Relaxed crystal structures

La2NiMnO6 (R-3), relaxed in r2SCAN:
{"group": "R-3", "cell": {"a": 5.504, "c": 13.199}, "sites": [["La", "6c", 0, 0, 0.2499], ["Ni", "3a", 0, 0, 0], ["Mn", "3b", 0, 0, 0.5], ["O", "18f", 0.0116, 0.448, 0.2483]]}

La2MnPdO6 (P21/c), relaxed in r2SCAN:
{"group": "P2_1/n", "cell": {"a": 5.556, "b": 5.701, "c": 7.917, "beta": 89.81}, "sites": [["La", "4e", 0.4891, 0.0507, 0.2501], ["Pd", "2a", 0, 0, 0], ["Mn", "2d", 0, 0, 0.5], ["O", "4e", 0.5873, 0.4752, 0.2334], ["O", "4e", 0.2215, 0.3116, 0.0442], ["O", "4e", 0.1851, 0.2769, 0.4509]]}

SrLaCuMnO6 (Cm), relaxed in r2SCAN:
{"group": "Cm", "cell": {"a": 9.403, "b": 5.413, "c": 5.471, "beta": 125.54}, "sites": [["Sr", "2a", 0, 0, 0], ["La", "2a", 0.4991, 0, 0.495], ["Cu", "2a", 0.7476, 0, 0.2468], ["Mn", "2a", 0.2475, 0, 0.7496], ["O", "2a", 0.0064, 0, 0.5469], ["O", "2a", 0.496, 0, 0.9346], ["O", "4b", 0.2248, 0.2496, 0.4837], ["O", "4b", 0.2799, 0.2405, 0.0282]]}

SrLaNiFeO6 (R3), relaxed in r2SCAN:
{"group": "R3", "cell": {"a": 5.432, "c": 13.182}, "sites": [["La", "3a", 0, 0, 0.25], ["Sr", "3a", 0, 0, 0.7502], ["Ni", "3a", 0, 0, 0.0001], ["Fe", "3a", 0, 0, 0.4999], ["O", "9b", 0.0093, 0.4645, 0.2484], ["O", "9b", 0.9908, 0.5262, 0.752]]}

CaLaNiFeO6 (Pc), relaxed in r2SCAN:
{"group": "Pn", "cell": {"a": 5.381, "b": 5.371, "c": 7.583, "beta": 89.9}, "sites": [["La", "2a", 0.494, 0.7709, 0.25], ["Ca", "2a", 0.504, 0.7156, 0.7495], ["Ni", "2a", -0.003, 0.7519, -0.0008], ["Fe", "2a", -0.003, 0.7499, 0.5001], ["O", "2a", 0.5652, 0.244, 0.2424], ["O", "2a", 0.442, 0.2607, 0.7567], ["O", "2a", 0.2226, 0.0392, 0.0353], ["O", "2a", 0.7648, 0.4696, 0.9707], ["O", "2a", 0.2068, 0.0249, 0.4638], ["O", "2a", 0.7792, 0.4802, 0.5291]]}
